Relaxed structures: R-3m TlBiTe2(01-12) on R-3c Al2O3(0001)

1 cell of TlBiTe2(01-12) on 2 of Al2O3(0001), with [2-1-10] along [1-210]; the film is strained by +4.8% and −0.1% in the plane and −2.9% along its normal. The learned potential PET-MAD placed the film on the substrate, for up to three pairs of terminations. DFT then relaxed up to 6 Å on each side of the interface, with the rest of the substrate held and the rest of the film rigid, and the same atoms of each slab alone.

The interface (32 Al, 6 Bi, 48 O, 12 Te and 6 Tl atoms), relaxed in r2SCAN+rVV10:
104
Lattice="4.7491 0 0 0 8.2256 0 0 0 53.76" pbc="T T F"
Al 0.001 2.742 7.221
Al 2.375 6.855 7.221
O 3.249 0.062 7.413
O 0.804 1.268 7.413
O 3.071 2.781 7.413
O 0.875 4.175 7.413
O 3.178 5.381 7.413
O 0.697 6.894 7.413
Al 2.375 1.37 8.296
Al 0 5.483 8.296
Al 0 0 8.559
Al 2.375 4.112 8.559
O 1.637 0.089 9.56
O 3.853 1.371 9.561
O 1.634 2.649 9.559
O 4.012 4.202 9.56
O 1.478 5.484 9.561
O 4.009 6.762 9.559
Al 0 2.741 10.435
Al 2.375 6.854 10.435
Al 2.374 1.371 10.891
Al 0 5.484 10.891
O 0.727 1.482 11.737
O 3.295 2.742 11.737
O 0.727 4.001 11.737
O 3.102 5.595 11.737
O 0.92 6.855 11.737
O 3.102 8.114 11.737
Al 0 0 12.575
Al 2.375 4.113 12.575
Al 0 2.742 13.058
Al 2.375 6.855 13.058
O 1.454 0 13.896
O 4.022 1.26 13.896
O 1.647 2.853 13.896
O 3.829 4.113 13.896
O 1.647 5.372 13.896
O 4.022 6.966 13.896
Al 2.375 1.371 14.734
Al 0 5.484 14.734
Al 0 0 15.216
Al 2.375 4.113 15.216
O 3.102 0.111 16.055
O 0.92 1.371 16.055
O 3.102 2.631 16.055
O 0.727 4.224 16.055
O 3.295 5.484 16.055
O 0.727 6.743 16.055
Al 0 2.742 16.893
Al 2.375 6.855 16.893
Al 2.375 1.371 17.375
Al 0 5.484 17.375
O 4.022 1.482 18.213
O 1.454 2.742 18.213
O 4.022 4.001 18.213
O 1.647 5.595 18.213
O 3.829 6.855 18.213
O 1.647 8.114 18.213
Al 0.016 0.025 19.096
Al 2.357 4.084 19.079
Al 2.378 6.854 19.421
Al 4.745 2.751 19.57
O 0.726 1.256 20.371
O 3.086 2.862 20.377
O 0.916 4.141 20.365
O 0.828 6.936 20.436
O 3.101 5.496 20.468
O 3.245 8.159 20.458
Al 0.028 5.439 21.435
Al 2.364 1.431 21.486
Al 0.025 0.073 21.739
Al 2.374 4.079 21.728
Al 2.415 6.869 22.003
O 1.613 0.084 22.531
O 3.892 1.381 22.524
O 1.611 2.713 22.545
O 3.973 4.19 22.508
O 1.535 5.463 22.538
O 4.069 6.825 22.529
Al 4.731 2.761 23.166
Tl 0.452 6.31 24.829
Te 4.619 3.136 25.729
Bi 2.166 1.429 26.901
Te 4.625 8.062 28.365
Te 2.245 3.551 28.858
Tl 2.227 6.538 30.353
Bi 4.614 2.229 30.46
Te 2.252 1 32.176
Te 4.626 4.761 32.333
Bi 2.249 3.504 34.061
Tl 4.624 7.619 34.065
Te 4.626 2.247 35.789
Te 2.251 6.008 35.946
Tl 2.25 0.64 37.678
Bi 4.624 4.751 37.674
Te 2.252 3.494 39.402
Te 4.626 7.255 39.558
Tl 4.624 1.887 41.29
Bi 2.249 5.998 41.287
Te 2.246 0.341 43.029
Te 4.627 4.743 43.11
Bi 4.635 7.138 44.88
Tl 2.257 3.339 45.095
Te 2.251 6.234 46.601

The strained slab of R-3m TlBiTe2(01-12) alone (6 Bi, 12 Te and 6 Tl atoms), relaxed in r2SCAN+rVV10:
24
Lattice="4.7491 0 0 0 8.2256 0 0 0 34.56" pbc="T T F"
Te 4.637 2.033 6.52
Tl 4.636 4.798 8.101
Bi 2.265 1.146 8.244
Te 2.262 3.454 10.104
Te 4.636 7.897 10.053
Bi 4.635 2.083 11.899
Tl 2.263 6.368 11.867
Te 2.261 1 13.627
Te 4.635 4.761 13.783
Bi 2.258 3.505 15.512
Tl 4.633 7.619 15.515
Te 4.635 2.247 17.239
Te 2.26 6.008 17.396
Tl 2.259 0.64 19.128
Bi 4.633 4.752 19.125
Te 2.261 3.494 20.852
Te 4.635 7.255 21.009
Tl 4.633 1.887 22.741
Bi 2.258 5.999 22.737
Te 2.255 0.341 24.479
Te 4.636 4.744 24.561
Bi 4.644 7.139 26.331
Tl 2.266 3.339 26.546
Te 2.26 6.234 28.052
